Relaxed point defects in MgS (Fm-3m)

Each is one defect in a periodic cell, named by the atoms that it adds and removes. Nearby atoms may have rearranged, and its site needn't be the most stable one. Unless it was free, the lattice is the bulk crystal's, which may come from another functional.

Se in place of one S atom (Mg27S26Se, charge +2), loosely relaxed in r2SCAN:
54
Lattice="-7.8046 0 7.8046 0 7.8046 7.8046 -7.8046 7.8046 0" pbc="T T T"
Mg -2.607 0.005 2.601
Mg -0.318 2.318 2.601
S -2.679 2.607 2.6
Mg -7.811 5.21 2.6
S -5.26 5.16 2.597
Mg -2.806 5.187 2.597
Mg -5.25 7.617 2.603
S -7.82 7.741 2.597
S -2.534 5.19 5.109
S -5.213 7.857 5.13
S -5.216 2.614 5.188
Mg -10.373 5.215 5.247
S -7.8 5.2 5.202
Mg -5.192 5.222 5.201
Mg -13.003 7.83 5.24
S -10.412 7.809 5.226
Mg -7.817 7.77 5.248
Mg -10.434 10.399 5.24
S -7.853 10.34 5.265
Mg -5.242 10.446 5.319
Mg -7.733 12.935 5.276
S -7.863 2.55 7.744
Mg -5.258 2.654 7.672
Mg -7.745 5.142 7.736
S -5.151 5.265 7.742
Mg -12.996 5.219 7.803
Mg -2.569 5.215 7.762
Mg -10.409 7.81 7.812
Mg -5.198 7.834 7.762
S -2.603 7.806 7.782
Mg -0.01 7.772 7.762
Mg -7.823 10.394 7.807
S -5.212 10.412 7.816
S -7.797 12.998 7.799
S -10.339 5.197 7.895
S -7.798 7.74 7.898
S -13.02 7.863 7.876
S -10.464 10.422 7.881
S -7.283 4.679 10.425
Mg -4.92 5.519 10.403
S -10.425 7.824 10.407
S -5.211 7.878 10.409
Mg -7.79 8.01 10.407
Mg -5.214 10.414 10.402
Mg -10.222 10.454 10.414
S -7.765 10.464 10.411
Se -13.422 10.82 10.383
S -10.343 13.024 10.405
S -7.795 7.733 12.917
S -10.462 10.415 12.938
Mg -10.405 7.801 13.002
Mg -7.825 10.397 13.009
S -12.944 13.052 13.068
Mg -10.434 10.4 15.568

Se in place of one S atom (Mg64S63Se), relaxed in r2SCAN:
128
Lattice="-10.4061 0 10.4061 0 10.4061 10.4061 -10.4061 10.4061 0" pbc="T T T"
Mg 0.001 0.001 0.001
S -2.614 2.602 2.602
Mg -0.062 2.601 2.602
S -5.203 5.203 2.601
S -7.804 7.792 2.602
Mg -7.804 10.344 2.601
S -10.416 10.395 2.601
S -5.203 2.601 5.203
Mg -10.407 5.204 5.204
S -7.805 5.203 5.203
Mg -5.202 5.204 5.204
S -2.602 5.203 5.203
Mg 0.001 5.202 5.202
Mg -13.008 7.804 5.203
S -10.406 7.804 5.203
Mg -7.805 7.803 5.21
S -5.203 7.804 5.203
Mg -2.601 7.804 5.203
Mg -15.608 10.405 5.204
S -13.008 10.406 5.203
Mg -10.405 10.407 5.202
S -7.804 10.395 5.214
Mg -5.204 10.407 5.202
Mg -13.009 13.008 5.21
S -10.417 13.008 5.214
Mg -7.804 13.007 5.265
S -7.805 2.601 7.792
Mg -13.007 5.203 7.805
S -10.406 5.203 7.804
Mg -7.804 5.21 7.803
S -5.203 5.203 7.804
Mg -2.601 5.203 7.805
Mg -15.609 7.804 7.805
S -13.007 7.805 7.805
Mg -10.406 7.805 7.805
S -7.804 7.805 7.805
Mg -5.203 7.804 7.805
S -2.601 7.804 7.805
Mg 0 7.805 7.805
S -15.609 10.406 7.804
Mg -13.008 10.406 7.805
S -10.406 10.406 7.805
Mg -7.805 10.399 7.806
S -5.203 10.406 7.805
Mg -2.601 10.406 7.805
Mg -15.602 13.008 7.804
S -13.007 13.008 7.805
Mg -10.413 13.007 7.806
S -7.805 13.008 7.817
S -10.406 15.609 7.805
Mg -7.805 2.602 10.344
S -10.417 2.601 10.395
Mg -15.608 5.204 10.405
S -13.008 5.203 10.406
Mg -10.405 5.202 10.407
S -7.804 5.214 10.395
Mg -5.204 5.201 10.408
S -15.609 7.803 10.406
Mg -13.007 7.804 10.406
S -10.406 7.805 10.406
Mg -7.804 7.806 10.399
S -5.203 7.805 10.406
Mg -2.601 7.805 10.406
S -18.211 10.395 10.395
Mg -15.61 10.407 10.407
S -13.007 10.406 10.406
Mg -10.407 10.405 10.405
S -7.805 10.406 10.406
Mg -5.202 10.405 10.405
S -2.602 10.406 10.406
S -15.599 13.007 10.396
Mg -13.006 13.007 10.399
S -10.406 13.007 10.406
Mg -7.804 13.008 10.409
S -5.203 13.008 10.406
S -13.007 15.609 10.406
Mg -10.407 15.61 10.405
S -7.804 15.609 10.406
S -10.406 18.21 10.406
Mg -13.009 5.21 13.008
S -10.417 5.214 13.008
Mg -7.805 5.265 13.008
Mg -15.602 7.803 13.008
S -13.007 7.805 13.008
Mg -10.413 7.806 13.008
S -7.804 7.817 13.008
S -15.598 10.395 13.008
Mg -13.006 10.399 13.008
S -10.406 10.406 13.007
Mg -7.804 10.409 13.008
S -5.203 10.406 13.008
Se -18.211 13.008 13.008
Mg -15.547 13.008 13.008
S -12.995 13.008 13.008
Mg -10.403 13.007 13.008
S -7.804 13.008 13.008
Mg -5.206 13.008 13.008
S -15.598 15.62 13.007
Mg -13.006 15.616 13.008
S -10.406 15.609 13.008
Mg -7.804 15.606 13.008
Mg -15.602 18.212 13.008
S -13.007 18.211 13.008
Mg -10.413 18.209 13.008
Mg -13.009 20.805 13.008
S -10.406 7.805 15.609
S -13.007 10.406 15.609
Mg -10.407 10.405 15.61
S -7.804 10.406 15.609
S -15.598 13.007 15.62
Mg -13.006 13.007 15.616
S -10.406 13.008 15.609
Mg -7.804 13.008 15.606
S -18.211 15.62 15.62
Mg -15.61 15.608 15.608
S -13.007 15.609 15.609
Mg -18.211 18.212 15.616
S -15.609 18.211 15.609
S -10.406 10.406 18.21
Mg -15.602 13.007 18.212
S -13.007 13.007 18.211
Mg -10.413 13.008 18.209
Mg -18.21 15.616 18.212
S -15.609 15.609 18.212
S -18.21 18.211 18.211
Mg -18.211 20.805 18.209
Mg -13.009 13.008 20.805
Mg -18.21 18.209 20.805
